Relaxed structures from a DFT study of ClF3 adsorbed on fluorinated β-Ga2O3(010), with 2.9 terminal F and 8.7 bridging F per nm²

They can include metastable forms and reference structures, such as a clean host or a free molecule. Learned potentials proposed many of the starting structures, and made any amorphous part.

A slab (ClF35Ga48O56), relaxed in r2SCAN+rVV10 with the first 48 atoms held:
140
Lattice="11.595 0 0 -2.9132 11.8541 0 0 0 31" pbc="T T F"
F 0.421 1.846 5.002
F 6.207 1.847 5.006
F 2.45 10.017 5.001
F 8.243 10.016 5
F 1.438 5.93 5.186
F 7.235 5.929 5.186
F 4.337 5.929 5.371
F 10.134 5.93 5.371
Ga 0.072 5.023 6.224
Ga 5.868 5.022 6.224
Ga 2.802 6.839 6.224
Ga 8.6 6.838 6.224
F 1.545 0.019 6.572
F 7.342 0.02 6.572
Ga 1.179 1.976 6.566
Ga 6.975 1.976 6.567
O 1.456 3.825 6.609
F 4.438 3.794 6.647
O 7.253 3.825 6.608
F 10.237 3.793 6.646
O 1.418 8.035 6.608
O 7.216 8.034 6.609
F -1.565 8.067 6.646
F 4.232 8.066 6.645
Ga 1.692 9.885 6.566
Ga 7.489 9.884 6.566
F 1.327 11.842 6.574
F 7.125 11.844 6.573
O 0.003 5.939 7.832
O 2.871 5.923 7.832
O 5.801 5.938 7.832
O 8.669 5.922 7.832
O 2.711 2.022 7.922
O 8.508 2.022 7.923
Ga 2.882 4.02 7.894
Ga 8.68 4.019 7.893
Ga -0.009 7.841 7.893
Ga 5.79 7.84 7.894
O 0.161 9.838 7.921
O 5.959 9.839 7.92
Ga 4.268 1.071 8.055
Ga 10.066 1.071 8.054
O 0.104 1.823 8.086
O 5.9 1.823 8.087
O 2.77 10.037 8.085
O 8.567 10.038 8.085
Ga -1.396 10.79 8.053
Ga 4.402 10.79 8.053
Ga -0.034 4.849 9.319
Ga 5.766 4.842 9.313
Ga 2.905 7.017 9.316
Ga 8.711 7.011 9.321
O 4.16 3.967 9.371
O 9.957 3.968 9.374
O -1.283 7.898 9.373
O 4.513 7.893 9.374
O 1.54 3.847 9.469
O 7.335 3.842 9.469
O 1.338 8.024 9.471
O 7.134 8.007 9.466
O 4.265 0.079 9.613
O 10.066 0.057 9.586
Ga 1.343 1.856 9.564
Ga 7.133 1.851 9.564
Ga 1.529 10.02 9.568
Ga 7.331 10 9.559
O -1.394 11.801 9.585
O 4.412 11.796 9.585
Ga 2.985 4.077 10.878
Ga 8.784 4.067 10.891
O 0.061 5.883 10.85
O 5.864 5.864 10.852
O 2.811 5.992 10.856
O 8.607 5.981 10.857
Ga -0.105 7.803 10.892
Ga 5.69 7.777 10.886
O 2.793 2.086 11.001
O 8.593 2.081 10.977
O 0.085 9.793 10.989
O 5.883 9.764 10.981
Ga 10.163 1.078 11.127
O 5.97 1.949 11.086
O 0.17 1.966 11.08
O 2.689 9.928 11.092
O 8.504 9.885 11.075
Ga -1.493 10.78 11.126
Ga 4.313 10.772 11.124
Ga 4.362 1.07 11.195
O 4.22 4.119 12.371
O 10.017 4.12 12.379
Ga 5.863 4.847 12.375
Ga 0.044 4.885 12.384
Ga 2.808 7.026 12.376
Ga 8.617 6.989 12.389
O -1.349 7.741 12.363
O 4.461 7.722 12.369
O 1.599 3.931 12.504
O 7.419 3.904 12.521
O 7.057 7.931 12.525
O 1.248 7.954 12.517
O 1.456 0.014 12.615
Ga 1.446 1.913 12.565
Ga 7.252 1.887 12.559
Ga 7.227 9.938 12.553
Ga 1.434 9.986 12.597
O 4.384 11.843 12.613
O 7.227 11.838 12.611
O 4.328 0.042 12.741
F 5.731 2.136 13.786
O 8.685 2.097 13.829
F -0.111 2.153 13.812
Ga 3.082 3.989 13.833
O -0.006 9.743 13.841
F 3.001 9.661 13.762
F 8.779 9.702 13.802
O 2.837 2.161 13.878
Ga 8.922 3.95 13.881
F 0.081 5.935 13.886
F 2.753 5.93 13.858
F 5.888 5.897 13.88
F 8.582 5.922 13.875
Ga -0.272 7.903 13.879
Ga 5.547 7.877 13.879
O 5.819 9.723 13.852
Ga 10.067 0.899 14.22
Ga -1.399 10.938 14.217
Ga 4.45 10.921 14.225
Ga 4.245 0.974 14.398
F 3.05 11.754 15.098
F 8.663 11.85 15.07
F -0.133 11.833 15.274
F 5.852 11.838 15.264
F 9.467 4.098 15.533
F 3.795 4.323 15.467
F 4.852 7.695 15.47
F -1.008 7.752 15.455
F 4.495 1.703 16.112
Cl 5.503 3.416 16.452
F 6.245 4.849 16.714
F 6.691 2.546 17.118

A slab (ClF35Ga48O56), relaxed in r2SCAN+rVV10 with the first 48 atoms held:
140
Lattice="11.595 0 0 -2.9132 11.8541 0 0 0 31" pbc="T T F"
F 0.421 1.846 5.002
F 6.207 1.847 5.006
F 2.45 10.017 5.001
F 8.243 10.016 5
F 1.438 5.93 5.186
F 7.235 5.929 5.186
F 4.337 5.929 5.371
F 10.134 5.93 5.371
Ga 0.072 5.023 6.224
Ga 5.868 5.022 6.224
Ga 2.802 6.839 6.224
Ga 8.6 6.838 6.224
F 1.545 0.019 6.572
F 7.342 0.02 6.572
Ga 1.179 1.976 6.566
Ga 6.975 1.976 6.567
O 1.456 3.825 6.609
F 4.438 3.794 6.647
O 7.253 3.825 6.608
F 10.237 3.793 6.646
O 1.418 8.035 6.608
O 7.216 8.034 6.609
F -1.565 8.067 6.646
F 4.232 8.066 6.645
Ga 1.692 9.885 6.566
Ga 7.489 9.884 6.566
F 1.327 11.842 6.574
F 7.125 11.844 6.573
O 0.003 5.939 7.832
O 2.871 5.923 7.832
O 5.801 5.938 7.832
O 8.669 5.922 7.832
O 2.711 2.022 7.922
O 8.508 2.022 7.923
Ga 2.882 4.02 7.894
Ga 8.68 4.019 7.893
Ga -0.009 7.841 7.893
Ga 5.79 7.84 7.894
O 0.161 9.838 7.921
O 5.959 9.839 7.92
Ga 4.268 1.071 8.055
Ga 10.066 1.071 8.054
O 0.104 1.823 8.086
O 5.9 1.823 8.087
O 2.77 10.037 8.085
O 8.567 10.038 8.085
Ga -1.396 10.79 8.053
Ga 4.402 10.79 8.053
Ga -0.031 4.847 9.319
Ga 5.763 4.847 9.318
Ga 2.914 7.011 9.322
Ga 8.704 7.015 9.316
O 4.158 3.97 9.374
O 9.958 3.969 9.376
O -1.284 7.89 9.374
O 4.515 7.9 9.374
O 1.537 3.844 9.468
O 7.338 3.848 9.47
O 1.336 8.005 9.467
O 7.137 8.023 9.47
O 4.268 0.057 9.586
O 10.062 0.078 9.611
Ga 1.335 1.852 9.565
Ga 7.141 1.857 9.562
Ga 1.532 10 9.559
Ga 7.328 10.019 9.568
O -1.387 11.797 9.585
O 4.405 11.801 9.584
O 5.861 5.887 10.846
Ga 2.979 4.071 10.889
Ga 8.787 4.078 10.885
O 0.058 5.857 10.867
O 2.807 5.985 10.859
O 8.61 5.992 10.858
Ga -0.103 7.774 10.886
Ga 5.691 7.803 10.893
O 2.792 2.082 10.978
O 8.592 2.088 10.997
O 0.088 9.767 10.98
O 5.883 9.791 10.988
Ga 4.362 1.079 11.127
O 0.169 1.957 11.086
O 5.968 1.961 11.077
O 2.706 9.882 11.075
O 8.489 9.927 11.09
Ga -1.482 10.774 11.126
Ga 4.303 10.776 11.121
Ga 10.161 1.071 11.189
O 4.22 4.119 12.364
O 10 4.126 12.41
Ga 0.057 4.842 12.397
Ga 5.834 4.893 12.381
Ga 2.818 6.984 12.399
Ga 8.613 7.036 12.37
O -1.335 7.743 12.36
O 4.45 7.731 12.371
O 1.622 3.909 12.524
O 7.382 3.931 12.501
O 1.261 7.932 12.531
O 7.049 7.958 12.514
O 7.252 0.004 12.611
Ga 1.451 1.897 12.564
Ga 7.244 1.9 12.555
Ga 1.429 9.939 12.553
Ga 7.233 9.984 12.594
O 1.429 11.841 12.613
O -1.416 11.85 12.613
O 10.13 0.037 12.73
F -0.062 2.149 13.787
O 2.888 2.103 13.835
F 5.697 2.144 13.807
Ga 8.811 3.992 13.839
F 2.981 9.703 13.807
O 5.798 9.744 13.845
F 8.8 9.668 13.765
O 8.645 2.143 13.853
Ga 3.148 3.947 13.882
F 0.077 5.911 13.891
F 2.781 5.908 13.885
F 5.908 5.942 13.883
F 8.604 5.954 13.856
Ga -0.26 7.887 13.879
Ga 5.533 7.903 13.882
O 0.021 9.731 13.851
Ga 4.269 0.903 14.222
Ga -1.352 10.928 14.225
Ga 4.399 10.935 14.214
Ga 10.07 0.979 14.378
F 5.775 0 15.076
F -2.773 11.764 15.088
F 0.044 11.842 15.264
F 5.648 11.842 15.276
F 3.899 4.089 15.453
F -0.986 7.727 15.459
F 4.792 7.75 15.455
F 8.985 4.243 15.627
F 10.29 1.737 16.088
Cl 8.713 2.596 17
F 7.449 3.359 17.712
F 8.628 1.315 17.988
